Relaxed point defects in ZrTiNi2Ge2 (P-4m2)

Each is one defect in a periodic cell, named by the atoms that it adds and removes. Nearby atoms may have rearranged, and its site needn't be the most stable one. Unless it was free, the lattice is the bulk crystal's, which may come from another functional.

Ti in place of one Ni atom (Ge16Ni15Ti9Zr8, charge -1, atomic moments summing to 0.9 μB), loosely relaxed in r2SCAN:
48
Lattice="0 8.124 -5.7457 8.124 0 -5.7457 -8.124 0 -5.7457" pbc="T T T"
Ge 0.001 7.98 -14.376
Ni -2.053 8.076 -13.002
Ni 2.057 8.074 -13.001
Ge -2.02 2.022 -11.48
Ge 2.024 2.021 -11.481
Zr 0.001 4.116 -11.549
Ge -6.075 6.088 -11.488
Ge -2.046 6.102 -11.49
Ge 2.048 6.101 -11.49
Ge 6.078 6.088 -11.488
Zr 0.002 8.12 -11.524
Ni -4.058 6.089 -10.012
Ni 4.062 6.09 -10.012
Ni 0.002 6.164 -10.002
Ti 0.004 2.041 -9.826
Ge -4.084 4.085 -8.646
Ge 4.088 4.086 -8.646
Ge -0.002 4.209 -8.624
Ti -6.089 6.056 -8.626
Ti -2.032 6.119 -8.623
Ti 2.035 6.118 -8.623
Ti 6.093 6.057 -8.626
Ge -4.027 8.09 -8.649
Ge 4.03 8.091 -8.649
Ti -2.247 2.018 -8.521
Ti 2.256 2.016 -8.518
Ni -6.091 4.067 -7.275
Ni 6.094 4.068 -7.275
Ni -2.033 8.11 -7.274
Ni 2.036 8.109 -7.275
Ni -2.057 4.096 -7.247
Ni 2.059 4.095 -7.249
Zr -4.061 0.011 -5.776
Zr 4.065 0.011 -5.776
Zr -4.068 4.044 -5.774
Zr 4.071 4.044 -5.775
Zr 0.001 4.063 -5.78
Zr 0.001 8.07 -5.799
Ge -2.015 2.033 -5.746
Ge 2.017 2.033 -5.745
Ni -3.961 2.027 -4.257
Ni 0.003 2.029 -4.267
Ni 3.967 2.027 -4.258
Ni 0.002 6.018 -4.259
Ge 0.001 0.023 -2.898
Ti -2.019 2.03 -2.878
Ti 2.024 2.03 -2.879
Ge 0.002 4.033 -2.903

Ti in place of one Ge atom (Ge15Ni16Ti9Zr8, charge +4, atomic moments summing to 1.5 μB), relaxed in r2SCAN:
48
Lattice="0 8.124 -5.7457 8.124 0 -5.7457 -8.124 0 -5.7457" pbc="T T T"
Ni 0.01 6.065 -15.703
Ge 0.028 8.11 -14.37
Ge 4.036 8.112 -14.371
Ti 2.033 6.092 -14.339
Ni 2.032 8.109 -12.988
Zr -0.085 4.153 -11.495
Ge -6.093 6.101 -11.464
Ge -2.029 6.091 -11.497
Ge 2.031 6.083 -11.465
Zr -3.975 8.03 -11.495
Ni 0.095 2.029 -10.064
Ni 3.97 2.029 -10.065
Ni -4.04 2.029 -10.015
Ni -4.069 6.065 -9.957
Ni 0.01 6.117 -9.957
Ni 4.055 6.117 -9.957
Ge -4.046 0.036 -8.611
Ti -2.02 2.029 -8.643
Ge -4.044 4.023 -8.611
Ge 0.026 4.073 -8.624
Ge 4.037 4.071 -8.625
Ti -2.031 6.091 -8.626
Ti 2.033 6.087 -8.596
Ti 6.094 6.092 -8.626
Ti 2.031 2.03 -8.517
Ni -2.007 0.003 -7.281
Ni -2.008 4.055 -7.281
Ni 6.071 4.056 -7.281
Ni -6.092 0.094 -7.201
Ni -6.092 3.962 -7.2
Ni 2.032 4.073 -7.242
Zr 0.006 0.008 -5.75
Zr 4.058 0.008 -5.75
Ti -6.091 2.027 -5.783
Ge -2.046 2.03 -5.789
Ge 2.032 2.029 -5.766
Ge 6.108 2.03 -5.789
Zr 0.006 4.051 -5.75
Zr 4.057 4.051 -5.75
Ge -2.03 6.091 -5.751
Zr -3.977 4.153 -5.749
Zr -0.086 8.031 -5.748
Ni -0.019 2.029 -4.269
Ti 2.032 2.03 -3.039
Ge -0.014 0.036 -2.865
Ti -2.037 2.029 -2.895
Ge -0.016 4.024 -2.866
Ni -2.053 0.002 -1.535

Ti in place of one Ge atom (Ge15Ni16Ti9Zr8, charge +3, atomic moments summing to 0.7 μB), loosely relaxed in r2SCAN:
48
Lattice="0 8.124 -5.7457 8.124 0 -5.7457 -8.124 0 -5.7457" pbc="T T T"
Ni 0.007 6.071 -15.706
Ti 2.032 6.106 -14.351
Ge 0.017 8.117 -14.369
Ge 4.045 8.118 -14.369
Ni 2.032 8.111 -12.993
Zr -0.067 4.13 -11.492
Ge -6.093 6.102 -11.477
Ge -2.028 6.09 -11.494
Ge 2.031 6.082 -11.477
Zr -3.99 8.049 -11.492
Ni 0.093 2.029 -10.061
Ni 3.974 2.029 -10.061
Ni -4.044 2.029 -10.012
Ni -4.067 6.07 -9.96
Ni 0.008 6.112 -9.959
Ni 4.057 6.112 -9.959
Ge -4.048 0.03 -8.613
Ti -2.033 2.029 -8.632
Ge -4.048 4.03 -8.613
Ge 0.016 4.065 -8.623
Ge 4.046 4.064 -8.623
Ti -2.031 6.091 -8.622
Ti 2.033 6.075 -8.606
Ti 6.094 6.092 -8.622
Ti 2.03 2.03 -8.526
Ni -2.013 0.001 -7.276
Ni -2.013 4.057 -7.276
Ni 6.077 4.057 -7.276
Ni -6.091 0.087 -7.212
Ni -6.092 3.969 -7.212
Ni 2.032 4.072 -7.247
Zr 0.004 0.007 -5.752
Zr 4.058 0.007 -5.752
Ti -6.089 2.027 -5.785
Ge -2.043 2.03 -5.773
Ge 2.031 2.03 -5.768
Ge 6.106 2.03 -5.772
Zr 0.004 4.053 -5.752
Zr 4.059 4.052 -5.752
Zr -3.993 4.133 -5.747
Ge -2.03 6.091 -5.748
Zr -0.069 8.052 -5.746
Ni -0.017 2.029 -4.266
Ti 2.032 2.031 -3.039
Ge -0.012 0.029 -2.867
Ti -2.025 2.029 -2.885
Ge -0.013 4.032 -2.868
Ni -2.047 0.001 -1.531

Ti in place of one Ge atom (Ge15Ni16Ti9Zr8, charge +5, atomic moments summing to 0.7 μB), loosely relaxed in r2SCAN:
48
Lattice="0 8.124 -5.7457 8.124 0 -5.7457 -8.124 0 -5.7457" pbc="T T T"
Ni 0.006 6.154 -15.663
Ti 0.027 8.089 -14.365
Ge -0.003 4.075 -14.316
Ni -1.947 8.109 -13.077
Ni 1.967 8.113 -13.071
Zr -0.003 3.997 -11.46
Ge -1.989 6.046 -11.503
Ge 1.981 6.046 -11.505
Ge -6.049 6.14 -11.485
Ge 6.047 6.133 -11.486
Ni -4.089 2.025 -10.007
Ni 4.091 2.031 -10.008
Ni -4.026 6.087 -10.009
Ni -0.002 6.065 -9.976
Ni 4.026 6.092 -10.009
Ni 0.011 1.942 -9.911
Ge 4.074 8.123 -8.659
Ti -2.125 2.123 -8.622
Ti 2.141 2.148 -8.621
Ge -4.051 4.048 -8.621
Ge -0.001 4.047 -8.585
Ge 4.059 4.06 -8.622
Ti -5.96 5.958 -8.621
Ti 5.969 5.977 -8.622
Ti -2.021 6.102 -8.622
Ti 2.018 6.103 -8.621
Ni -6.089 4.024 -7.234
Ni 6.089 4.03 -7.234
Ni -2.027 4.087 -7.236
Ni 2.028 4.094 -7.235
Zr -4 0.001 -5.783
Zr 3.996 0 -5.778
Ge -1.997 2.069 -5.76
Ge 1.988 2.074 -5.758
Ge -6.05 1.987 -5.738
Ge 6.052 1.995 -5.737
Zr -4.062 4.058 -5.748
Zr -0.002 4.126 -5.719
Zr 4.062 4.059 -5.75
Zr -0.01 0.005 -5.617
Ni -0.003 2.066 -4.232
Ge -4.077 0 -2.926
Ge -0.004 0.002 -2.875
Ti -2.026 2.023 -2.875
Ti 2.02 2.018 -2.874
Ni -2.067 0.001 -1.519
Ni 2.058 0 -1.52
Zr -0.007 0.009 -0.134

Ni in place of one Zr atom (Ge16Ni17Ti8Zr7, charge +2, atomic moments summing to 3.5 μB), relaxed in r2SCAN:
48
Lattice="0 8.124 -5.7457 8.124 0 -5.7457 -8.124 0 -5.7457" pbc="T T T"
Ni 0.006 6.185 -15.796
Ge -0.005 4.102 -14.369
Ge -0.014 8.12 -14.39
Ti 2.043 6.098 -14.348
Ni -0.017 0.003 -11.472
Ge 1.982 1.987 -11.493
Zr -4.07 4.057 -11.48
Zr -0.015 4.067 -11.485
Zr 4.049 4.067 -11.479
Ge -2.047 6.097 -11.485
Ge 2.019 6.097 -11.481
Ge 6.127 6.136 -11.48
Ni -0.017 1.943 -10.045
Ni -4.078 2.017 -9.962
Ni 4.046 2.027 -9.969
Ni -4.072 6.098 -9.966
Ni -0.016 6.089 -9.973
Ni 4.049 6.106 -9.968
Ge 4.096 0.005 -8.597
Ti -2.058 2.036 -8.607
Ti 2.03 2.026 -8.608
Ti -6.124 2.06 -8.611
Ti 6.081 2.063 -8.613
Ge -0.017 4.023 -8.623
Ge -4.076 4.06 -8.604
Ge 4.049 4.066 -8.608
Ti -2.034 6.069 -8.609
Ti 2.003 6.053 -8.618
Ti 6.072 6.1 -8.611
Ge 4.003 8.119 -8.596
Ni -2.064 0.002 -7.255
Ni 2.034 0.001 -7.254
Ni 6.091 4.069 -7.251
Ni -6.113 4.066 -7.243
Ni -2.039 4.062 -7.244
Ni 2.013 4.056 -7.245
Ni 1.901 8.109 -7.169
Zr -0.015 0.002 -5.751
Zr -4.078 0.001 -5.72
Zr 4.056 0.002 -5.739
Ge -2.049 2.031 -5.737
Ge 2.019 2.028 -5.733
Ge 6.118 1.995 -5.738
Zr -0.014 4.059 -5.745
Ge 2 6.118 -5.742
Ni -0.016 2.038 -4.226
Ge -0.004 0.002 -2.856
Ni -1.932 0.009 -1.433

Ni in place of one Zr atom (Ge16Ni17Ti8Zr7, charge -2), loosely relaxed in r2SCAN:
48
Lattice="0 8.124 -5.7457 8.124 0 -5.7457 -8.124 0 -5.7457" pbc="T T T"
Ni 0.007 6.086 -15.746
Ge 0.018 8.077 -14.375
Zr 0.033 4.039 -11.474
Zr -4.057 4.073 -11.489
Ge -2.016 6.092 -11.495
Ge 2.035 6.096 -11.509
Ge -6.146 6.166 -11.496
Ni -0.946 0.039 -10.797
Ni -4.068 2.043 -9.987
Ni 0.043 2.039 -9.99
Ni 4.082 2.032 -9.989
Ni -4.045 6.094 -9.99
Ni 0.011 6.093 -9.999
Ni 4.058 6.084 -9.991
Ti -2.03 1.99 -8.652
Ti 2.055 2.064 -8.659
Ti -6.073 6.08 -8.66
Ge -4.079 0.004 -8.605
Ge 0.007 4.048 -8.622
Ge -4.048 4.06 -8.619
Ge 4.084 4.066 -8.618
Ti -1.999 6.096 -8.627
Ti 2.02 6.114 -8.595
Ti 6.088 6.128 -8.64
Ge -4.034 8.122 -8.617
Ni 2.047 0.01 -7.268
Ni -6.087 4.068 -7.259
Ni -2.017 4.055 -7.254
Ni 2.048 4.063 -7.256
Ni -2.021 8.11 -7.254
Ni 2.039 8.122 -7.269
Ni -2.032 0.002 -7.228
Ni 6.118 4.068 -7.249
Ge -6.139 1.958 -5.761
Ge -2.018 2.033 -5.755
Ge 2.037 2.036 -5.758
Ge 6.071 2 -5.821
Zr 0.023 4.078 -5.756
Ge -2.027 6.118 -5.768
Zr -4.077 0.001 -5.745
Zr 0.007 0.002 -5.745
Zr 4.074 0.002 -5.721
Zr -4.058 4.054 -5.75
Ni 0.009 2.035 -4.261
Ti -1.995 2.017 -2.894
Ti 2.02 2.014 -2.855
Ge 0.003 4.075 -2.883
Ge 0.01 0.007 -2.804

Ni in place of one Zr atom (Ge16Ni17Ti8Zr7, charge -3, atomic moments summing to 0.9 μB), loosely relaxed in r2SCAN:
48
Lattice="0 8.124 -5.7457 8.124 0 -5.7457 -8.124 0 -5.7457" pbc="T T T"
Ni 0.017 6.073 -15.726
Ge 0.027 8.111 -14.393
Ge -2 2.063 -11.502
Zr 0.033 4.059 -11.497
Ge -2.02 6.096 -11.5
Ge 2.047 6.105 -11.499
Ni -4.081 2.045 -9.989
Ni 0.025 2.048 -9.983
Ni 4.078 2.03 -9.996
Ni -4.046 6.096 -9.996
Ni 0.01 6.095 -10.002
Ni 4.047 6.081 -9.991
Ti -2.017 1.999 -8.66
Ti 6.104 6.122 -8.651
Ti 2.039 2.027 -8.65
Ge -8.115 4.072 -8.63
Ge -4.05 4.065 -8.625
Ge 0.01 4.05 -8.63
Ge 4.073 4.061 -8.625
Ti -6.082 6.098 -8.647
Ti -2.003 6.119 -8.623
Ti 2.021 6.113 -8.599
Ni -6.081 4.069 -7.259
Ni -2.015 4.055 -7.263
Ni 2.044 4.056 -7.26
Ni 6.111 4.072 -7.262
Ni -2.023 0.001 -7.236
Ni 2.052 0.001 -7.247
Ge -6.158 1.958 -5.758
Ge -2.02 2.03 -5.758
Ge 2.046 2.021 -5.754
Zr -4.063 4.052 -5.753
Zr 0.03 4.065 -5.756
Zr 4.059 4.075 -5.752
Ge 1.963 6.168 -5.755
Zr -4.078 0 -5.749
Zr 0.007 0.001 -5.743
Zr 4.124 0.002 -5.731
Ge -1.99 6.066 -5.739
Ni 7.07 0.007 -5.039
Ni 0.008 2.03 -4.258
Ge -4.041 0.001 -2.868
Ge 4.05 0.002 -2.868
Ti -2.004 2.007 -2.883
Ti 2.021 2.013 -2.855
Ge 0.022 0.002 -2.799
Ni -2.017 0 -1.547
Ni 2.049 -0.001 -1.52

Ni in place of one Ti atom (Ge16Ni17Ti7Zr8, charge +4, atomic moments summing to 3.6 μB), relaxed in r2SCAN:
48
Lattice="0 8.124 -5.7457 8.124 0 -5.7457 -8.124 0 -5.7457" pbc="T T T"
Ni 0.048 6.086 -15.755
Ge -0.025 8.037 -14.412
Ge -4.016 8.109 -14.365
Ni -2.002 8.099 -13.008
Zr -4.017 4.075 -11.495
Zr 0.025 4.08 -11.534
Ge -6.018 6.129 -11.536
Ge -2.024 6.119 -11.521
Ge 2.106 6.054 -11.533
Zr 0.058 8.099 -11.481
Zr 4.106 8.109 -11.495
Ni -4.006 2.03 -9.991
Ni 0.107 2.03 -9.982
Ni 4.086 6.044 -10.029
Ni -4.038 6.138 -10.029
Ni 0.05 6.096 -10.009
Ni 2.691 2.029 -9.15
Ti -2.028 2.033 -8.654
Ge -0.028 4.145 -8.665
Ti -6.042 6.068 -8.654
Ti 2.083 6.116 -8.654
Ti -6.045 2.032 -8.628
Ge -8.085 4.049 -8.626
Ge -4.017 4.076 -8.618
Ge 4.083 4.074 -8.604
Ti -2.004 6.131 -8.648
Ti 6.119 6.052 -8.649
Ge -4.041 8.108 -8.604
Ni 0.631 2.03 -7.662
Ni 2.071 0.107 -7.355
Ni 2.072 3.949 -7.359
Ni 6.11 4.026 -7.29
Ni -6.033 4.072 -7.258
Ni -2.003 4.086 -7.261
Ni 2.092 8.113 -7.259
Ge -6.151 2.03 -5.809
Ge -1.894 2.03 -5.836
Ge 6.128 2.031 -5.783
Ge -2.025 6.065 -5.775
Zr 0.025 8.104 -5.788
Zr -4.007 0.187 -5.672
Ge 2.08 2.028 -5.674
Zr -4.006 3.874 -5.672
Zr 0.057 4.086 -5.737
Ni 0.04 2.03 -4.226
Ti -2.042 2.029 -2.982
Ge 0.04 0.012 -2.88
Ni -2.013 0.033 -1.543

Ni in place of one Ti atom (Ge16Ni17Ti7Zr8, charge +3, atomic moments summing to 4.4 μB), relaxed in r2SCAN:
48
Lattice="0 8.124 -5.7457 8.124 0 -5.7457 -8.124 0 -5.7457" pbc="T T T"
Ni 0.04 6.088 -15.76
Ge 0.004 8.03 -14.404
Ge -4.016 8.115 -14.367
Ni -2.004 8.107 -13.013
Zr -4.018 4.072 -11.491
Zr 0.016 4.074 -11.527
Ge -6.019 6.122 -11.535
Ge -2.02 6.122 -11.526
Ge 2.103 6.055 -11.528
Zr 0.062 8.098 -11.483
Zr 4.111 8.121 -11.495
Ni -4.015 2.033 -9.989
Ni 0.099 2.031 -9.996
Ni -4.033 6.136 -10.034
Ni 0.046 6.102 -10.015
Ni 4.086 6.05 -10.026
Ni 2.733 2 -9.136
Ti -2.017 2.049 -8.669
Ti -6.044 6.078 -8.654
Ti 6.114 6.057 -8.654
Ti -6.046 2.034 -8.625
Ge -8.086 4.052 -8.631
Ge -4.026 4.079 -8.613
Ge -0.012 4.15 -8.649
Ge 4.081 4.065 -8.616
Ti -2.003 6.121 -8.648
Ti 2.076 6.108 -8.647
Ge -4.036 8.093 -8.6
Ni 0.622 2.029 -7.675
Ni 2.078 0.081 -7.328
Ni 2.073 3.96 -7.344
Ni 6.108 4.034 -7.295
Ni -6.043 4.077 -7.259
Ni -2.015 4.086 -7.261
Ni 2.09 8.11 -7.256
Ge -6.136 2.035 -5.808
Ge -1.896 2.031 -5.842
Ge 6.127 2.031 -5.787
Ge -2.03 6.064 -5.773
Zr 0.016 8.112 -5.786
Zr -4.012 0.196 -5.667
Ge 2.08 2.024 -5.684
Zr -4.015 3.866 -5.667
Zr 0.055 4.094 -5.743
Ni 0.041 2.033 -4.229
Ti -2.057 2.029 -2.985
Ge 0.042 0.012 -2.885
Ni -2.006 0.023 -1.546

Ni in place of one Ti atom (Ge16Ni17Ti7Zr8, charge -1, atomic moments summing to 2.8 μB), loosely relaxed in r2SCAN:
48
Lattice="0 8.124 -5.7457 8.124 0 -5.7457 -8.124 0 -5.7457" pbc="T T T"
Ni -0.023 6.083 -15.729
Ti 2.005 6.095 -14.36
Ge 4.046 8.112 -14.347
Ni 2.008 8.112 -12.989
Zr -0.012 0.001 -11.465
Ge -2.038 2.03 -11.463
Ge 2.005 2.031 -11.455
Zr -0.011 4.061 -11.465
Zr 4.028 4.057 -11.467
Ge -2.058 6.092 -11.48
Ge 2.008 6.103 -11.49
Ge 6.066 6.094 -11.479
Ni -4.083 2.03 -9.967
Ni -0.002 2.031 -9.963
Ni 4.029 2.03 -9.955
Ni -4.085 6.082 -9.987
Ni -0.023 6.1 -9.982
Ni 4.039 6.102 -9.986
Ge -0.029 0.006 -8.598
Ti -2.06 2.031 -8.589
Ni 2.083 2.029 -8.57
Ti 6.055 2.03 -8.593
Ge -4.09 4.062 -8.603
Ge -0.03 4.055 -8.597
Ge 4.047 4.07 -8.602
Ge 8.103 4.055 -8.601
Ti -2.049 6.09 -8.607
Ti 2.004 6.089 -8.614
Ti 6.076 6.094 -8.607
Ni -2.062 0.005 -7.222
Ni -6.116 4.064 -7.237
Ni -2.063 4.054 -7.223
Ni 2.009 4.069 -7.244
Ni 6.08 4.058 -7.221
Ni 2.007 8.118 -7.236
Ge 1.995 2.029 -5.76
Zr -4.095 0.004 -5.721
Zr -0.027 0.002 -5.735
Zr 4.035 0.01 -5.737
Ge -2.073 2.031 -5.709
Zr 4.034 4.049 -5.738
Zr -0.027 4.055 -5.736
Ge 2.008 6.078 -5.745
Ni -0.029 2.029 -4.232
Ge -0.022 0.005 -2.854
Ge 4.034 -0.001 -2.855
Ti 2.009 2.029 -2.863
Ni -2.045 0.002 -1.475

Ni in place of one Ti atom (Ge16Ni17Ti7Zr8, charge -3, atomic moments summing to 0.9 μB), loosely relaxed in r2SCAN:
48
Lattice="0 8.124 -5.7457 8.124 0 -5.7457 -8.124 0 -5.7457" pbc="T T T"
Ni 0.002 6.084 -15.748
Ge -0.027 8.119 -14.391
Ni 2.043 8.018 -12.973
Ni -2.046 8.1 -12.985
Zr 0.006 4.049 -11.501
Zr 4.048 4.051 -11.479
Ge -2.025 6.097 -11.487
Ge 2.022 6.088 -11.486
Zr 4.057 8.112 -11.51
Ge 2.029 2.031 -11.411
Ni -4.048 2.029 -9.984
Ni -0.089 2.03 -10.033
Ni -4.051 6.085 -9.993
Ni 0.003 6.1 -10.003
Ni 4.073 6.098 -9.993
Ge 4.034 0.032 -8.624
Ti -6.105 2.029 -8.6
Ti -2.008 2.03 -8.587
Ti 6.063 2.03 -8.609
Ge 4.033 4.028 -8.623
Ge -4.065 4.054 -8.62
Ge -0.023 4.064 -8.642
Ti -6.077 6.097 -8.622
Ti -2.034 6.096 -8.619
Ti 2.046 6.085 -8.622
Ti 6.089 6.086 -8.618
Ge -0.001 8.121 -8.622
Ni 1.078 2.023 -7.882
Ni -6.096 4.057 -7.255
Ni -2.046 4.083 -7.24
Ni 6.096 4.071 -7.245
Ni 2.041 4.162 -7.224
Ni -2.029 8.112 -7.246
Zr -8.118 0.012 -5.756
Zr 0.009 0.033 -5.772
Zr 0.007 4.029 -5.77
Zr 4.059 4.072 -5.763
Zr -4.076 0.009 -5.733
Ge -2.04 2.03 -5.736
Ge 2.048 2.035 -5.678
Ge 6.077 2.03 -5.749
Ge -2.026 6.089 -5.741
Ge 2.022 6.096 -5.741
Ni -3.986 2.03 -4.286
Ni -0.013 2.03 -4.203
Ge 4.059 0.005 -2.874
Ge -0.002 4.064 -2.876
Ni 2.029 0.002 -1.509

Ni in place of one Ge atom (Ge15Ni17Ti8Zr8, charge +1, atomic moments summing to 2.5 μB), relaxed in r2SCAN:
48
Lattice="0 8.124 -5.7457 8.124 0 -5.7457 -8.124 0 -5.7457" pbc="T T T"
Ni -0.011 6.061 -15.702
Ni -0.009 8.121 -14.412
Zr -0.01 4.051 -11.486
Zr 4.05 4.062 -11.493
Ge -6.088 6.107 -11.482
Ge -2.03 6.079 -11.498
Ge 2.006 6.08 -11.498
Ge 6.065 6.104 -11.483
Zr -4.048 8.123 -11.516
Zr -0.012 0 -11.447
Ni -4.088 2.032 -9.996
Ni 4.065 2.032 -9.996
Ni -0.012 2.06 -9.953
Ni -4.059 6.09 -9.996
Ni -0.012 6.108 -10.01
Ni 4.036 6.091 -9.996
Ti -2.07 2.058 -8.626
Ti 2.046 2.057 -8.623
Ge -4.075 4.061 -8.621
Ge -0.012 4.093 -8.608
Ge 4.05 4.062 -8.621
Ti -6.08 6.067 -8.624
Ti -2.028 6.102 -8.623
Ti 2.004 6.102 -8.623
Ti 6.056 6.066 -8.626
Ge -0.013 8.122 -8.628
Ni -2.05 0 -7.304
Ni 2.028 -0.001 -7.303
Ni -6.103 4.048 -7.247
Ni 6.081 4.049 -7.248
Ni -2.044 4.073 -7.247
Ni 2.021 4.074 -7.247
Ni -2.033 8.123 -7.24
Ni 2.011 8.123 -7.24
Zr -0.012 0 -5.811
Zr 4.026 0 -5.771
Ge -2.03 2.043 -5.753
Ge 2.007 2.043 -5.752
Ge -6.088 2.015 -5.736
Ge 6.065 2.016 -5.737
Zr -0.011 4.069 -5.742
Zr 4.051 4.062 -5.748
Ni -0.012 2.012 -4.264
Ge -4.053 -0.001 -2.895
Ge 4.03 0 -2.894
Ti -2.027 2.02 -2.877
Ti 2.004 2.02 -2.877
Ge -0.012 4.03 -2.864

Ge in place of one Zr atom (Ge17Ni16Ti8Zr7, charge +2, atomic moments summing to 1.5 μB), relaxed in r2SCAN:
48
Lattice="0 8.124 -5.7457 8.124 0 -5.7457 -8.124 0 -5.7457" pbc="T T T"
Ni -0.013 6.19 -15.806
Ge -0.012 4.103 -14.373
Ti 2.038 6.105 -14.357
Ge -0.012 8.105 -14.358
Zr -4.07 4.061 -11.482
Zr -0.012 4.072 -11.474
Zr 4.047 4.061 -11.481
Ge -2.044 6.098 -11.49
Ge 2.017 6.101 -11.489
Ge 6.078 6.077 -11.48
Ge -0.017 0.036 -11.434
Ni -0.01 1.949 -10.046
Ni -4.083 2.02 -9.966
Ni 4.059 2.021 -9.966
Ni -4.063 6.103 -9.971
Ni -0.013 6.093 -9.971
Ni 4.038 6.105 -9.969
Ti -6.11 2.047 -8.607
Ti -2.057 2.043 -8.611
Ti 2.034 2.042 -8.61
Ti 6.084 2.045 -8.607
Ge -0.011 4.021 -8.624
Ge -4.08 4.062 -8.61
Ge 4.055 4.062 -8.609
Ti -2.034 6.062 -8.612
Ti 2.006 6.062 -8.612
Ti 6.06 6.103 -8.611
Ge -4.027 8.121 -8.598
Ge 4.004 8.123 -8.599
Ni -2.055 0.007 -7.257
Ni 2.029 0.007 -7.256
Ni -6.121 4.076 -7.254
Ni -2.041 4.052 -7.252
Ni 2.018 4.051 -7.251
Ni 6.098 4.075 -7.255
Ni -1.925 8.113 -7.152
Ni 1.899 8.116 -7.151
Ge -6.1 2.026 -5.75
Zr -0.013 4.052 -5.758
Zr -4.074 0.004 -5.734
Zr -0.013 0.001 -5.744
Zr 4.048 0.003 -5.736
Ge -2.043 2.032 -5.735
Ge 2.017 2.03 -5.734
Ge 6.08 2.024 -5.748
Ge 2.022 6.078 -5.735
Ni -0.013 2.033 -4.221
Ge -0.009 0.001 -2.88

Ge in place of one Zr atom (Ge17Ni16Ti8Zr7, charge +4), relaxed in r2SCAN:
48
Lattice="0 8.124 -5.7457 8.124 0 -5.7457 -8.124 0 -5.7457" pbc="T T T"
Ni -0.012 6.209 -15.826
Ge -0.01 4.094 -14.375
Ti 2.054 6.108 -14.356
Ge -0.011 8.085 -14.36
Zr -4.06 4.051 -11.48
Zr -0.013 4.091 -11.464
Zr 4.037 4.054 -11.48
Ge -6.08 6.05 -11.47
Ge -2.049 6.101 -11.497
Ge 2.022 6.103 -11.495
Ge 6.061 6.05 -11.466
Ge -0.02 0.124 -11.353
Ni -4.079 2.008 -9.961
Ni -0.011 1.993 -10.01
Ni 4.054 2.011 -9.961
Ni -4.059 6.103 -9.973
Ni -0.014 6.105 -9.969
Ni 4.032 6.104 -9.971
Ti -6.112 2.057 -8.616
Ti -2.072 2.064 -8.592
Ti 2.049 2.064 -8.592
Ti 6.085 2.055 -8.617
Ge -0.012 4.03 -8.614
Ge -4.088 4.058 -8.61
Ge 4.063 4.059 -8.608
Ti -2.028 6.027 -8.615
Ti 1.996 6.029 -8.614
Ti 6.044 6.105 -8.61
Ge -4.017 8.11 -8.616
Ge 4.001 8.112 -8.619
Ni -2.068 0.01 -7.272
Ni 2.04 0.01 -7.27
Ni -6.133 4.076 -7.261
Ni 6.11 4.075 -7.263
Ni -2.051 4.053 -7.247
Ni 2.027 4.052 -7.245
Ni -1.861 8.095 -7.132
Ni 1.833 8.097 -7.13
Zr -0.015 0.001 -5.771
Zr 4.061 0.002 -5.751
Ge -6.103 2.027 -5.755
Ge 6.084 2.023 -5.752
Zr -0.014 4.049 -5.771
Zr -4.087 0.004 -5.746
Ge -2.047 2.026 -5.73
Ge 2.022 2.025 -5.729
Ni -0.014 2.026 -4.227
Ge 0 0.011 -2.933

Ge in place of one Zr atom (Ge17Ni16Ti8Zr7, charge +3, atomic moments summing to 0.8 μB), loosely relaxed in r2SCAN:
48
Lattice="0 8.124 -5.7457 8.124 0 -5.7457 -8.124 0 -5.7457" pbc="T T T"
Ni 0 6.19 -15.802
Ge -0.007 4.104 -14.373
Ti 2.054 6.106 -14.352
Ge -0.012 8.109 -14.346
Ge -2.031 2.037 -11.482
Zr -0.013 4.078 -11.478
Zr 4.047 4.066 -11.481
Ge -2.048 6.099 -11.496
Ge 2.019 6.104 -11.48
Ge 6.089 6.067 -11.469
Ge -0.096 0.029 -11.391
Ni 0.002 1.948 -10.044
Ni -4.083 2.007 -9.963
Ni 4.056 2.029 -9.967
Ni -4.066 6.095 -9.972
Ni -0.023 6.096 -9.969
Ni 4.037 6.116 -9.965
Ti -2.047 2.047 -8.608
Ti 2.052 2.039 -8.604
Ti -6.128 2.068 -8.611
Ti 6.072 2.057 -8.616
Ge -0.007 4.02 -8.622
Ge -4.078 4.052 -8.61
Ge 4.056 4.071 -8.609
Ti 1.988 6.046 -8.613
Ti -2.05 6.052 -8.62
Ti 6.071 6.095 -8.609
Ge -4.019 8.121 -8.606
Ge 4.014 8.123 -8.609
Ni -2.064 0.006 -7.262
Ni 2.035 0.006 -7.258
Ni 2.017 4.047 -7.251
Ni -6.12 4.08 -7.254
Ni -2.04 4.053 -7.256
Ni 6.098 4.074 -7.259
Ni -1.908 8.114 -7.155
Ni 1.859 8.117 -7.134
Zr -0.02 0.001 -5.753
Zr 4.058 0.002 -5.759
Ge -6.088 2.031 -5.762
Zr -0.013 4.049 -5.758
Ge 2.037 6.077 -5.751
Zr -4.082 0.004 -5.717
Ge -2.047 2.029 -5.743
Ge 2.019 2.024 -5.728
Zr 4.053 4.056 -5.736
Ni -0.022 2.03 -4.222
Ge 0.036 0.002 -2.905
